Relaxed structures from a DFT study of these cases:
- Mg on Ga's site with added H near the interface of amorphous SiO2 on amorphous InGaZnO4 (model 2)
- Mg on Ga's site near the interface of amorphous SiO2 on amorphous InGaZnO4 (model 2)

They can include metastable forms and reference structures, such as a clean host or a free molecule. Learned potentials proposed many of the starting structures, and made any amorphous part.

A periodic cell (Ga19HIn20MgO150Si35Zn20, charge +2), relaxed in r2SCAN:
246
Lattice="11 0 0 0 11 0 0 0 26.7144" pbc="T T T"
In 8.332 5.756 0.016
In 10.954 9.084 0.088
Zn 8.989 1.202 0.23
O 6.945 1.459 0.198
O 3.528 9.11 0.159
O 7.211 3.947 0.53
Zn 10.71 3.553 0.561
O 6.679 6.893 0.73
Zn 5.823 0.118 0.873
O 6.769 9.47 0.906
O 9.693 10.612 1.046
Ga 2.519 10.562 1.106
Zn 2.649 7.615 1.21
O 9.729 7.92 1.38
Zn 2.326 2.58 1.654
O 3.922 6.275 1.674
O 4.2 0.116 1.796
O 9.553 2.473 1.816
O 1.434 9.213 1.817
O 1.01 4.132 1.966
O 9.047 5.38 2.056
O 1.591 0.894 2.183
Zn 10.695 6.577 2.291
In 8.444 9.303 2.293
Zn 10.544 0.769 2.446
In 7.87 3.477 2.559
In 5.687 6.689 2.562
O 3.425 3.326 3.002
O 1.444 6.859 2.954
In 2.783 5.27 3.129
O 7.419 7.683 3.447
Ga 4.529 10.281 3.439
O 6.613 2.088 3.479
O 6.74 5.109 3.633
Ga 1.598 8.616 3.623
O 8.883 10.888 3.62
In 0.022 3.612 3.696
O 3.513 8.765 3.703
Ga 8.475 6.056 3.775
O 6.326 10.222 3.765
Zn 4.766 2.373 3.889
Zn 1.864 0.847 4.246
O 0.1 1.674 4.302
O 9.131 4.088 4.362
O 4.394 6.236 4.403
O 3.815 0.643 4.488
Ga 7.329 0.69 4.466
O 10.025 6.757 4.456
O 0.892 10.031 4.618
O 1.494 4.634 5.074
Zn 6.826 8.69 5.096
Zn 10.046 0.142 5.181
Ga 5.724 5.179 5.291
Ga 3.679 7.696 5.433
O 1.765 7.79 5.549
O 4.58 3.61 5.58
O 8.547 1.355 5.854
O 4.98 8.999 5.96
Ga 2.726 3.619 6.08
In 0.249 6.322 6.101
O 6.601 6.748 6.124
O 8.233 9.515 6.148
O 6.123 0.873 6.233
O 2.277 1.821 6.311
In 9.027 3.309 6.322
O 7.034 4.228 6.425
Ga 1.045 9.462 6.448
In 4.227 0.007 6.473
Zn 5.858 2.696 6.854
O 10.918 10.931 6.934
O 3.951 6.666 7.018
O 9.537 5.298 7.125
Ga 7.766 5.88 7.25
Zn 7.707 0.208 7.274
O 2.626 9.911 7.276
Ga 0.783 1.458 7.413
Zn 5.493 7.769 7.507
O 10.841 8.29 7.454
O 10.703 2.944 7.555
Ga 9.033 8.829 7.626
O 2.954 4.071 7.848
O 1.078 6.027 8.162
Ga 2.976 5.931 8.369
O 8.183 7.362 8.393
O 4.353 0.711 8.541
O 7.681 2.543 8.577
Zn 3.221 2.369 8.713
Zn 0.004 4.483 8.722
H 7.454 4.244 8.807
O 8.324 10.131 8.802
O 6.211 2.69 8.852
O 7.19 5.158 9.04
O 5.41 8.851 9.018
O 1.598 1.381 9.081
Ga 0.659 7.835 9.219
In 3.482 9.732 9.174
O 2.539 7.805 9.509
O 4.104 5.764 9.829
Ga 8.771 6.175 9.842
O 0.449 9.587 10.035
Mg 5.509 4.458 10.127
Zn 9.743 10.523 10.109
O 9.944 1.469 10.158
Ga 8.627 2.688 10.228
O 10.364 7.046 10.235
O 9.495 4.382 10.259
In 5.25 1.216 10.438
In 6.937 8.868 10.415
Ga 0.666 1.98 10.518
O 4.077 2.983 10.451
O 1.114 3.789 10.769
O 3.505 10.685 11.04
Ga 3.711 7.079 11.119
O 7.88 7.047 11.184
O 7.315 2.127 11.344
O 6.07 10.593 11.381
Ga 2.866 3.96 11.506
O 8.652 9.687 11.567
In 1.569 10.1 11.714
O 5.335 7.885 11.835
O 5.783 4.724 12.038
Zn 10.675 4.684 11.986
O 0.962 1.099 12.069
O 2.95 5.698 12.225
O 2.74 8.29 12.241
In 9.679 7.949 12.292
In 7.522 0.309 12.657
In 6.734 6.379 12.837
In 4.387 9.638 12.803
Zn 6.865 3.405 12.914
O 10.838 6.334 12.861
O 2.844 3.289 13.222
Zn 1.553 7.006 13.211
O 0.328 9.11 13.251
O 6.139 1.824 13.626
O 10.449 3.447 13.606
O 8.19 4.718 13.565
O 9.068 0.665 13.847
In 1.104 2.103 13.842
O 8.181 7.605 13.834
O 2.493 10.49 13.769
In 3.644 4.987 14.168
O 5.697 10.445 14.199
O 5.343 6.259 14.45
Si 1.187 9.841 14.461
Si 9.27 4.049 14.605
Si 5.628 0.934 14.882
O 0.261 0.069 15.017
O 2.329 6.433 15.03
Si 9.615 10.963 15.169
O 4.156 1.4 15.362
O 8.365 2.957 15.407
Si 8.229 8.098 15.383
O 9.073 9.464 15.351
O 1.743 2.623 15.642
O 4.087 8.254 15.647
O 1.478 8.82 15.66
O 9.946 4.934 15.8
Si 5.363 7.256 15.761
O 6.672 8.165 15.85
Si 2.587 7.708 16.027
O 6.66 1.094 16.127
O 4.017 3.95 16.117
Si 3.219 2.428 16.173
O 9.262 0.759 16.516
Si 8.056 1.827 16.526
O 8.943 7.173 16.466
O 5.164 6.221 16.988
Si 9.461 5.792 17.1
Si 4.721 4.733 17.428
O 2.548 7.487 17.608
O 3.121 1.999 17.701
O 5.97 3.863 17.881
O 8.272 5.054 17.909
O 8.055 2.42 18.02
O 10.592 6.154 18.191
O 0.718 0.803 18.412
Si 7.453 3.818 18.54
O 3.65 4.81 18.607
Si 1.979 1.791 18.818
Si 2.586 7.916 19.175
O 1.357 3.205 19.281
O 9.824 9.796 19.268
O 2.999 9.457 19.428
Si 10.832 0.058 19.567
Si 10.87 6.566 19.744
O 1.142 7.552 19.777
O 2.858 1.083 19.983
O 3.664 7.032 19.971
O 7.415 3.848 20.148
Si 3.812 5.441 20.105
O 9.927 1.149 20.378
O 9.696 7.445 20.454
Si 2.542 10.588 20.509
O 0.14 5.183 20.562
Si 9.279 9.003 20.624
O 0.946 10.476 20.604
Si 1.264 4.016 20.678
O 5.284 5.223 20.656
O 2.683 4.736 21.01
O 7.689 9.053 20.998
Si 6.509 4.463 21.348
Si 9.388 0.604 21.815
O 0.999 2.896 21.815
O 7.766 0.551 21.928
O 9.814 9.992 21.86
O 3.169 10.453 21.967
O 7.345 5.527 22.2
Si 7.228 10.025 22.242
O 5.876 3.296 22.267
O 5.637 9.9 22.334
O 10.029 1.541 22.963
Si 4.372 10.632 23.003
Si 0.45 2.291 23.192
O 4.813 1.145 23.342
O 9.595 4.983 23.389
O 8.841 7.41 23.391
Si 8.245 5.895 23.483
Si 5.278 2.657 23.6
O 7.81 9.727 23.742
O 1.369 1.239 24.043
O 3.933 3.405 24.188
O 0.462 3.503 24.257
O 0.908 6.046 24.287
Si 8.859 8.677 24.396
O 3.878 9.966 24.387
Si 10.755 4.922 24.481
O 6.417 2.795 24.766
O 3.177 7.398 24.837
O 7.494 5.627 24.865
O 10.274 9.228 24.878
Si 2.016 6.413 25.405
Si 3.983 8.704 25.373
O 5.563 8.343 25.454
Si 1.175 1.294 25.656
Si 3.435 3.565 25.709
O 8.158 8.149 25.808
O 2.718 4.995 25.927
O 10.196 4.951 26.035
O 10.754 1.854 26.21
O 2.35 2.396 26.264
O 1.494 10.843 26.29
Si 6.321 2.905 26.376
Si 6.723 8.243 26.538
O 1.259 7.176 26.621
O 4.721 3.206 26.686

A periodic cell (Ga19HIn20MgO150Si35Zn20, charge +2), relaxed in r2SCAN:
246
Lattice="11 0 0 0 11 0 0 0 26.7144" pbc="T T T"
In 8.341 5.762 0.039
In 10.948 9.072 0.09
Zn 8.987 1.189 0.232
O 6.942 1.457 0.191
O 3.519 9.096 0.17
O 7.209 3.948 0.536
Zn 10.698 3.545 0.572
O 6.683 6.896 0.742
Zn 5.823 0.125 0.887
O 6.759 9.47 0.911
O 9.688 10.595 1.042
Ga 2.51 10.552 1.11
Zn 2.638 7.599 1.219
O 9.715 7.894 1.367
Zn 2.312 2.572 1.65
O 3.923 6.266 1.676
O 4.192 0.112 1.796
O 9.543 2.456 1.816
O 1.422 9.205 1.822
O 1 4.121 1.972
O 9.044 5.365 2.064
O 1.578 0.886 2.18
Zn 10.687 6.572 2.311
In 8.436 9.281 2.294
Zn 10.529 0.753 2.454
In 7.864 3.462 2.563
In 5.686 6.679 2.571
O 1.45 6.85 2.947
O 3.427 3.32 2.98
In 2.788 5.261 3.136
Ga 4.522 10.273 3.436
O 6.603 2.062 3.466
O 7.417 7.666 3.469
O 6.736 5.094 3.633
Ga 1.59 8.606 3.628
O 8.879 10.868 3.609
In 0.025 3.6 3.709
O 3.502 8.765 3.717
Ga 8.471 6.034 3.793
O 6.316 10.197 3.757
Zn 4.757 2.364 3.876
Zn 1.853 0.832 4.24
O 0.097 1.661 4.309
O 9.131 4.087 4.36
O 4.4 6.235 4.406
O 10.034 6.754 4.429
O 3.799 0.633 4.488
Ga 7.317 0.662 4.462
O 0.874 10.022 4.62
O 1.494 4.628 5.083
Zn 6.829 8.672 5.117
Zn 10.03 0.12 5.186
Ga 5.733 5.175 5.298
Ga 3.676 7.689 5.439
O 1.753 7.785 5.543
O 4.564 3.609 5.558
O 8.543 1.344 5.823
O 4.991 8.974 5.975
Ga 2.728 3.622 6.096
In 0.234 6.326 6.087
O 8.235 9.533 6.14
O 6.115 0.836 6.207
O 6.614 6.684 6.183
O 2.276 1.827 6.34
In 8.997 3.299 6.313
O 7.018 4.171 6.405
Ga 1.029 9.454 6.449
In 4.225 10.977 6.464
Zn 5.843 2.661 6.793
O 10.913 10.927 6.946
O 3.931 6.669 7.019
O 9.524 5.305 7.117
Zn 7.721 0.261 7.301
O 2.617 9.886 7.27
Ga 0.769 1.461 7.416
Ga 7.693 5.754 7.395
O 10.67 2.93 7.544
Zn 5.512 7.725 7.524
O 10.825 8.283 7.455
Ga 9.001 8.801 7.61
O 2.998 4.068 7.866
O 1.076 6.021 8.15
Ga 2.975 5.93 8.377
O 8.118 7.4 8.421
O 4.314 0.681 8.532
O 7.649 2.279 8.489
Zn 10.875 4.545 8.62
Zn 3.195 2.351 8.719
O 6.217 2.606 8.771
O 8.327 10.12 8.806
O 5.389 8.812 9.043
O 1.564 1.388 9.103
O 7.3 5.103 9.114
Ga 0.638 7.803 9.209
In 3.476 9.701 9.161
O 2.523 7.775 9.519
O 4.193 5.798 9.781
Mg 5.623 4.44 9.861
Ga 8.691 6.14 9.857
Ga 8.581 2.784 10.062
O 0.436 9.55 10.079
Zn 9.768 10.563 10.067
O 9.89 1.51 10.158
O 10.318 7.027 10.205
O 9.576 4.374 10.259
In 7.013 8.884 10.329
In 5.301 1.221 10.356
Ga 0.61 2.001 10.523
O 4.143 2.997 10.451
O 1.166 3.766 10.842
O 3.519 10.656 11.036
Ga 3.773 7.077 11.092
O 7.915 7.091 11.238
O 7.329 2.222 11.289
O 6.116 10.611 11.319
Ga 2.892 3.866 11.535
O 8.699 9.72 11.561
In 1.589 10.112 11.711
Zn 10.716 4.701 11.936
O 5.928 4.797 11.879
O 5.381 7.895 11.866
O 0.924 1.092 12.072
H 4.989 4.972 12.096
O 3.302 5.575 12.238
In 9.729 7.959 12.219
O 2.777 8.243 12.229
In 7.574 0.359 12.564
O 10.911 6.344 12.815
In 4.431 9.654 12.763
Zn 6.977 3.396 12.887
In 6.794 6.505 12.901
O 2.796 3.274 13.277
Zn 1.529 7.153 13.256
O 0.389 9.066 13.301
O 8.162 4.786 13.542
O 6.125 1.876 13.575
O 10.433 3.514 13.622
O 9.058 0.738 13.828
In 1.036 2.115 13.844
O 2.523 10.492 13.753
O 8.313 7.62 13.868
O 5.72 10.483 14.163
In 3.451 4.984 14.308
O 5.318 6.189 14.425
Si 1.221 9.879 14.477
Si 9.255 4.132 14.597
Si 5.647 0.972 14.838
O 0.258 0.104 14.97
Si 9.607 0.03 15.145
O 2.237 6.506 15.074
O 4.176 1.416 15.354
O 8.332 3.048 15.387
Si 8.264 8.144 15.403
O 9.025 9.556 15.378
O 1.734 2.618 15.645
O 4.101 8.227 15.623
Si 5.363 7.208 15.724
O 1.526 8.928 15.732
O 9.9 5.04 15.786
O 6.678 8.113 15.778
O 6.687 1.14 16.08
Si 2.595 7.77 16.07
Si 3.207 2.399 16.179
O 3.978 3.944 16.158
O 9.303 0.869 16.477
Si 8.063 1.898 16.499
O 8.973 7.286 16.546
O 5.154 6.204 16.973
Si 9.436 5.857 17.122
Si 4.703 4.732 17.456
O 2.585 7.522 17.642
O 3.109 1.956 17.701
O 5.948 3.862 17.91
O 8.219 5.117 17.889
O 8.065 2.477 17.997
O 10.581 6.139 18.219
O 0.711 0.795 18.429
Si 7.445 3.858 18.542
O 3.632 4.834 18.628
Si 1.972 1.782 18.832
Si 2.59 7.928 19.219
O 1.363 3.207 19.282
O 9.825 9.785 19.282
O 3.002 9.465 19.475
Si 10.824 0.052 19.587
Si 10.868 6.563 19.769
O 1.135 7.555 19.784
O 2.851 1.091 20.004
O 3.652 7.034 20.021
O 7.43 3.88 20.149
Si 3.806 5.441 20.138
O 9.91 1.144 20.382
O 9.692 7.439 20.473
Si 2.535 10.602 20.547
O 0.148 5.179 20.58
Si 9.271 8.998 20.639
O 0.939 10.484 20.629
Si 1.264 4.004 20.69
O 5.285 5.219 20.662
O 2.684 4.717 21.034
O 7.679 9.048 21.002
Si 6.514 4.469 21.36
Si 9.37 0.603 21.823
O 0.987 2.873 21.81
O 7.749 0.547 21.926
O 9.802 9.992 21.869
O 3.155 10.475 22.005
O 7.335 5.535 22.219
Si 7.213 10.022 22.246
O 5.886 3.288 22.264
O 5.621 9.893 22.334
O 10.012 1.541 22.968
Si 4.375 10.636 23.027
Si 0.438 2.283 23.197
O 4.836 1.143 23.357
O 9.59 4.989 23.394
O 8.834 7.418 23.394
Si 8.242 5.902 23.5
Si 5.289 2.66 23.605
O 7.799 9.731 23.744
O 1.358 1.23 24.042
O 3.938 3.403 24.183
O 0.458 3.503 24.249
O 0.904 6.043 24.285
Si 8.851 8.684 24.402
O 3.886 9.971 24.411
Si 10.751 4.919 24.486
O 6.429 2.812 24.765
O 3.168 7.401 24.829
O 7.5 5.638 24.885
O 10.268 9.233 24.877
Si 2.014 6.412 25.402
Si 3.978 8.697 25.385
O 5.555 8.327 25.462
Si 1.171 1.288 25.659
Si 3.434 3.561 25.706
O 8.15 8.162 25.811
O 2.719 4.993 25.919
O 10.196 4.943 26.038
O 10.751 1.85 26.209
O 2.348 2.393 26.256
O 1.493 10.837 26.288
Si 6.324 2.908 26.378
Si 6.716 8.242 26.546
O 1.256 7.173 26.617
O 4.721 3.202 26.68

A periodic cell (Ga19HIn20MgO150Si35Zn20, charge +2), relaxed in r2SCAN:
246
Lattice="11 0 0 0 11 0 0 0 26.7144" pbc="T T T"
O 1.265 6.993 0.056
In 10.94 9.113 0.105
Zn 8.9 1.129 0.216
O 6.891 1.363 0.192
O 3.532 9.137 0.154
Zn 10.599 3.432 0.547
O 7.155 3.872 0.534
O 6.663 6.86 0.706
O 6.795 9.427 0.919
Zn 5.802 0.042 0.978
O 9.675 10.586 1.049
Ga 2.49 10.574 1.106
Zn 2.714 7.668 1.253
O 9.835 7.879 1.405
Zn 2.24 2.64 1.628
O 3.947 6.306 1.725
Zn 10.958 6.306 1.651
O 4.147 0.108 1.84
O 9.438 2.398 1.772
O 1.446 9.19 1.813
O 0.874 4.175 1.9
O 9.05 5.37 1.999
O 1.514 0.921 2.115
In 8.508 9.249 2.293
Zn 10.451 0.794 2.473
In 7.872 3.504 2.599
In 5.737 6.705 2.578
O 3.311 3.36 3.014
O 1.353 6.776 2.97
In 2.838 5.348 3.236
O 7.444 7.714 3.43
O 6.556 2.131 3.488
Ga 4.459 10.268 3.494
O 6.802 5.154 3.639
Ga 1.471 8.525 3.627
O 8.847 10.892 3.612
Ga 8.617 6.122 3.714
O 3.418 8.765 3.729
O 6.27 10.255 3.725
In 0.135 3.653 3.766
Zn 4.693 2.408 3.877
Zn 1.803 0.75 4.117
O 0.127 1.692 4.319
O 9.222 4.143 4.345
O 4.436 6.291 4.445
O 3.715 0.666 4.49
Ga 7.271 0.711 4.461
O 0.811 9.997 4.59
O 9.892 6.946 4.681
O 1.531 4.662 5.141
Zn 6.855 8.736 5.055
Zn 9.996 0.145 5.196
Ga 5.797 5.216 5.293
Ga 3.649 7.76 5.45
O 4.575 3.672 5.564
O 1.72 7.783 5.557
O 8.523 1.392 5.811
O 4.985 9.066 5.914
O 6.077 0.886 6.196
Ga 2.77 3.695 6.176
In 0.157 6.366 6.164
O 6.63 6.71 6.209
O 8.193 9.587 6.157
In 9.027 3.339 6.303
O 7.041 4.196 6.413
Ga 1.009 9.458 6.442
In 4.155 0.083 6.488
O 2.417 1.894 6.539
Zn 5.846 2.714 6.818
O 10.943 10.968 6.913
O 3.927 6.811 7.065
O 9.488 5.279 7.227
Zn 7.692 0.313 7.311
O 2.614 9.86 7.272
Ga 0.798 1.477 7.442
Zn 5.589 7.872 7.411
O 10.723 2.96 7.513
Ga 7.655 5.745 7.466
O 10.795 8.319 7.476
Ga 8.96 8.807 7.605
O 3.023 4.192 7.944
O 1.03 6.061 8.179
Ga 2.934 6.042 8.361
O 8.103 7.404 8.441
O 7.627 2.268 8.498
O 4.304 0.653 8.568
Zn 3.174 2.378 8.716
Zn 10.873 4.533 8.685
O 6.197 2.609 8.779
O 8.304 10.134 8.8
O 1.548 1.403 9.142
O 5.362 8.683 9.086
O 7.226 5.133 9.213
Ga 0.596 7.818 9.243
In 3.475 9.682 9.171
H 5.058 6.633 9.375
O 2.531 7.681 9.572
O 4.454 5.965 9.754
Ga 8.676 6.161 9.9
O 0.491 9.592 9.999
Ga 8.54 2.805 10.077
Zn 9.768 10.545 10.054
O 9.837 1.509 10.185
Mg 5.691 4.372 10.238
O 9.546 4.389 10.277
O 10.286 7.073 10.26
In 5.27 1.233 10.38
O 4.106 3.036 10.426
In 7 8.914 10.37
Ga 0.558 2.007 10.542
O 1.098 3.772 10.822
O 3.514 10.62 11.045
Ga 3.688 7.142 11.201
O 7.237 2.321 11.276
O 7.866 7.109 11.263
O 6.125 10.642 11.327
Ga 2.828 3.855 11.523
O 8.695 9.734 11.545
In 1.557 10.13 11.713
O 5.302 7.913 11.893
Zn 10.661 4.696 11.991
O 0.945 1.121 12.078
O 2.955 5.654 12.074
O 5.636 4.755 12.262
In 9.681 7.98 12.316
O 2.687 8.284 12.311
In 7.597 0.396 12.563
In 4.369 9.653 12.842
O 10.831 6.344 12.881
In 6.754 6.443 12.893
Zn 6.886 3.436 12.971
O 2.883 3.282 13.249
Zn 1.56 6.928 13.24
O 0.281 9.187 13.22
O 8.213 4.766 13.542
O 6.205 1.799 13.598
O 10.454 3.463 13.625
O 9.098 0.676 13.835
O 2.488 10.508 13.771
In 1.105 2.112 13.86
O 8.203 7.662 13.894
In 3.872 4.984 14.008
O 5.687 10.44 14.207
Si 1.18 9.836 14.443
O 5.432 6.333 14.518
Si 9.275 4.084 14.602
Si 5.659 0.931 14.863
O 0.289 0.064 15.049
O 2.471 6.387 14.952
Si 9.641 10.996 15.171
O 4.198 1.451 15.322
O 8.325 3.008 15.381
Si 8.248 8.15 15.443
O 9.092 9.513 15.421
O 1.471 8.73 15.566
O 1.756 2.618 15.653
O 4.104 8.291 15.679
O 9.936 4.96 15.807
Si 5.396 7.319 15.829
O 6.7 8.233 15.94
Si 2.617 7.664 15.973
O 6.689 1.093 16.11
Si 3.252 2.469 16.141
O 4.051 3.988 16.072
O 9.308 0.844 16.491
Si 8.064 1.863 16.504
O 8.965 7.206 16.509
O 5.172 6.263 17.034
Si 9.467 5.81 17.117
Si 4.73 4.753 17.402
O 2.515 7.441 17.555
O 3.164 2.033 17.673
O 5.985 3.884 17.845
O 8.28 5.08 17.936
O 8.066 2.443 18
O 10.62 6.138 18.193
O 0.754 0.805 18.383
Si 7.453 3.831 18.53
O 3.663 4.786 18.59
Si 2.021 1.792 18.783
Si 2.598 7.89 19.116
O 9.858 9.791 19.244
O 1.385 3.189 19.282
O 2.999 9.438 19.347
Si 10.864 0.06 19.536
Si 10.897 6.55 19.743
O 1.179 7.522 19.772
O 2.905 1.061 19.933
O 3.7 7.027 19.906
O 7.394 3.813 20.137
Si 3.825 5.436 20.078
O 9.949 1.145 20.346
O 9.733 7.442 20.449
Si 2.576 10.566 20.447
O 0.146 5.163 20.563
Si 9.316 9.001 20.601
O 0.979 10.479 20.573
Si 1.282 4.008 20.671
O 5.282 5.21 20.663
O 2.689 4.753 20.994
O 7.727 9.037 20.982
Si 6.503 4.434 21.341
Si 9.402 0.601 21.78
O 1.032 2.897 21.823
O 9.846 9.995 21.835
O 7.78 0.531 21.905
O 3.223 10.398 21.893
O 7.368 5.495 22.169
Si 7.265 9.999 22.233
O 5.874 3.275 22.278
O 5.678 9.84 22.345
O 10.025 1.552 22.928
Si 4.391 10.571 22.967
Si 0.452 2.279 23.179
O 4.827 1.085 23.315
O 9.601 4.959 23.405
O 8.842 7.379 23.382
Si 8.245 5.867 23.462
Si 5.274 2.599 23.591
O 7.865 9.716 23.73
O 1.346 1.2 24.025
O 3.913 3.319 24.182
O 0.459 3.473 24.271
O 3.847 9.892 24.33
O 0.905 6.013 24.366
Si 8.879 8.64 24.393
Si 10.748 4.886 24.507
O 6.397 2.737 24.774
O 7.457 5.592 24.822
O 3.143 7.358 24.942
O 10.308 9.157 24.878
Si 3.978 8.686 25.377
Si 2.026 6.322 25.488
O 5.559 8.337 25.458
Si 1.124 1.241 25.635
Si 3.416 3.465 25.703
O 8.162 8.121 25.799
O 2.747 4.91 25.95
O 10.167 4.91 26.058
O 10.686 1.774 26.169
O 2.292 2.34 26.256
O 1.462 10.792 26.272
Si 6.282 2.811 26.386
Si 6.731 8.222 26.533
O 4.68 3.086 26.693
In 8.241 5.654 26.698

A periodic cell (Ga19HIn20MgO150Si35Zn20, charge +2), relaxed in r2SCAN:
246
Lattice="11 0 0 0 11 0 0 0 26.7144" pbc="T T T"
In 8.372 5.782 0.031
In 10.975 9.072 0.073
Zn 9.018 1.194 0.227
O 6.98 1.466 0.189
O 3.537 9.09 0.162
Zn 10.744 3.55 0.53
O 7.237 3.955 0.514
O 6.693 6.899 0.725
Zn 5.856 0.133 0.877
O 6.783 9.474 0.896
O 9.713 10.596 1.034
Ga 2.534 10.544 1.107
Zn 2.654 7.598 1.213
O 9.737 7.894 1.34
Zn 2.351 2.549 1.647
O 3.943 6.272 1.672
O 4.221 0.111 1.777
O 9.597 2.477 1.819
O 1.451 9.196 1.827
O 1.05 4.11 1.927
O 9.075 5.37 2.049
O 1.608 0.871 2.186
Zn 10.712 6.593 2.308
In 8.459 9.282 2.274
Zn 10.554 0.728 2.454
In 7.886 3.471 2.533
In 5.709 6.684 2.559
O 3.474 3.311 2.959
O 1.475 6.849 2.962
In 2.805 5.245 3.11
O 6.653 2.051 3.434
O 7.452 7.667 3.439
Ga 4.551 10.281 3.42
In 0.003 3.55 3.608
O 6.756 5.095 3.599
Ga 1.626 8.603 3.64
O 8.9 10.858 3.606
O 3.537 8.772 3.731
O 6.344 10.207 3.74
Zn 4.813 2.348 3.827
Ga 8.501 6.03 3.783
Zn 1.856 0.81 4.262
O 0.085 1.637 4.283
O 9.152 4.098 4.337
O 4.416 6.231 4.412
O 10.07 6.766 4.401
O 3.83 0.644 4.465
Ga 7.351 0.666 4.463
O 0.884 10.002 4.633
O 1.534 4.556 4.97
Zn 6.877 8.683 5.08
Zn 10.034 0.102 5.195
Ga 5.768 5.177 5.268
Ga 3.739 7.706 5.448
O 4.598 3.582 5.519
O 1.804 7.784 5.574
O 8.571 1.372 5.829
Ga 2.759 3.509 5.934
In 0.314 6.253 5.996
O 5.054 9.002 5.977
O 6.673 6.715 6.096
O 8.237 9.597 6.13
O 6.141 0.868 6.193
O 2.212 1.764 6.256
In 9.033 3.329 6.304
O 7.037 4.193 6.376
In 4.267 10.986 6.436
Ga 1.05 9.453 6.467
Zn 5.874 2.691 6.793
O 9.524 5.335 7.039
O 10.912 10.927 6.955
O 4.052 6.728 7.051
O 2.651 9.939 7.238
Zn 7.732 0.324 7.324
Ga 0.726 1.49 7.41
Ga 7.712 5.802 7.355
Zn 5.669 7.793 7.514
O 10.789 8.315 7.475
O 10.68 2.995 7.6
Ga 8.953 8.843 7.608
O 3.039 3.877 7.764
O 1.331 5.709 7.831
H 2.217 4.412 7.954
Ga 2.935 6.478 8.434
O 8.044 7.459 8.395
O 4.371 0.674 8.536
O 7.634 2.307 8.507
Zn 10.781 4.716 8.647
Zn 3.167 2.228 8.78
O 6.203 2.662 8.766
O 8.262 10.145 8.835
O 7.175 5.197 9.047
O 1.51 1.311 9.105
O 5.323 8.746 9.108
In 3.483 9.756 9.155
Ga 0.373 7.886 9.256
O 2.21 7.995 9.277
O 10.415 6.413 9.668
O 4.018 5.933 9.837
Mg 5.525 4.582 9.941
Ga 8.593 6.053 9.891
Ga 8.507 2.698 10.143
O 9.866 1.483 10.155
Zn 9.552 10.607 10.234
In 5.356 1.309 10.351
O 4.091 3.041 10.407
In 6.926 8.888 10.416
Ga 0.584 1.989 10.537
O 9.328 4.291 10.463
O 10.96 9.229 10.513
O 1.127 3.736 10.875
O 3.35 10.671 11.008
O 8.052 7.165 11.237
O 7.223 2.09 11.309
Ga 3.96 6.962 11.374
O 5.944 10.624 11.37
Ga 2.878 3.903 11.549
O 8.487 9.782 11.701
In 1.51 10.049 11.742
Zn 10.611 4.697 11.948
O 5.883 4.869 11.858
O 5.472 7.91 11.984
O 0.855 1.043 12.08
O 2.818 8.248 12.163
O 3.028 5.631 12.323
In 9.685 8.133 12.375
O 10.896 6.468 12.528
In 7.401 0.351 12.73
Zn 6.802 3.468 12.786
In 4.381 9.726 12.752
In 6.857 6.388 12.884
Zn 1.56 7.036 13.179
O 2.875 3.23 13.264
O 0.414 9.049 13.377
O 10.464 3.527 13.642
O 8.154 4.704 13.581
O 6.118 1.962 13.69
In 1.072 2.126 13.82
O 2.524 10.487 13.77
O 9.027 0.699 13.864
O 8.311 7.543 13.925
O 5.713 10.549 14.17
In 3.574 4.962 14.274
O 5.348 6.204 14.445
Si 1.24 9.881 14.537
Si 9.255 4.081 14.625
Si 5.622 1.02 14.911
O 0.262 0.106 15.001
O 2.276 6.495 15.033
Si 9.609 0 15.168
O 9.082 9.492 15.349
O 4.137 1.405 15.403
Si 8.264 8.114 15.445
O 8.408 2.984 15.464
O 1.721 2.644 15.636
O 4.112 8.226 15.647
Si 5.381 7.217 15.742
O 9.895 5.047 15.78
O 6.679 8.148 15.811
O 1.554 8.929 15.784
Si 2.606 7.737 16.062
O 6.661 1.14 16.153
Si 3.182 2.427 16.198
O 3.991 3.948 16.167
O 9.265 0.763 16.537
Si 8.072 1.845 16.559
O 8.946 7.265 16.609
O 5.191 6.202 16.991
Si 9.444 5.829 17.138
Si 4.728 4.73 17.465
O 2.591 7.462 17.635
O 3.084 1.99 17.718
O 5.966 3.844 17.913
O 8.249 5.066 17.911
O 8.072 2.427 18.056
O 10.598 6.113 18.226
O 0.696 0.803 18.427
Si 7.456 3.824 18.563
O 3.655 4.825 18.638
Si 1.952 1.79 18.843
Si 2.592 7.912 19.199
O 1.344 3.213 19.296
O 9.81 9.787 19.277
O 3.001 9.455 19.441
Si 10.818 0.046 19.581
Si 10.874 6.56 19.77
O 1.136 7.559 19.775
O 2.837 1.083 20.002
O 3.65 7.032 20.025
Si 3.815 5.441 20.143
O 7.431 3.867 20.168
O 9.919 1.14 20.392
O 9.692 7.436 20.465
Si 2.533 10.584 20.523
O 0.157 5.19 20.604
Si 9.27 8.993 20.634
O 0.937 10.46 20.608
Si 1.266 4.01 20.703
O 5.293 5.231 20.676
O 2.694 4.712 21.039
O 7.68 9.043 21.003
Si 6.517 4.468 21.367
Si 9.377 0.595 21.828
O 0.993 2.874 21.819
O 7.755 0.543 21.931
O 9.805 9.982 21.869
O 3.16 10.45 21.979
O 7.345 5.53 22.225
Si 7.218 10.017 22.246
O 5.883 3.284 22.262
O 5.627 9.887 22.335
O 10.023 1.528 22.977
Si 4.369 10.626 23.011
Si 0.447 2.275 23.2
O 4.824 1.136 23.344
O 9.613 4.989 23.379
O 8.854 7.415 23.387
Si 8.263 5.899 23.494
Si 5.29 2.648 23.598
O 7.806 9.725 23.742
O 1.375 1.222 24.038
O 3.948 3.398 24.183
O 0.468 3.493 24.255
O 0.935 6.034 24.272
Si 8.867 8.683 24.391
O 3.876 9.962 24.396
Si 10.773 4.919 24.471
O 6.437 2.792 24.754
O 3.197 7.385 24.829
O 7.527 5.632 24.882
O 10.283 9.237 24.867
Si 2.037 6.402 25.397
O 5.574 8.343 25.445
Si 3.993 8.695 25.374
Si 1.195 1.276 25.653
Si 3.454 3.553 25.707
O 8.169 8.157 25.802
O 2.734 4.982 25.924
O 10.22 4.955 26.023
O 10.775 1.841 26.203
O 2.374 2.376 26.252
O 1.509 10.825 26.287
Si 6.349 2.91 26.364
Si 6.733 8.245 26.531
O 1.277 7.169 26.608
O 4.747 3.199 26.676
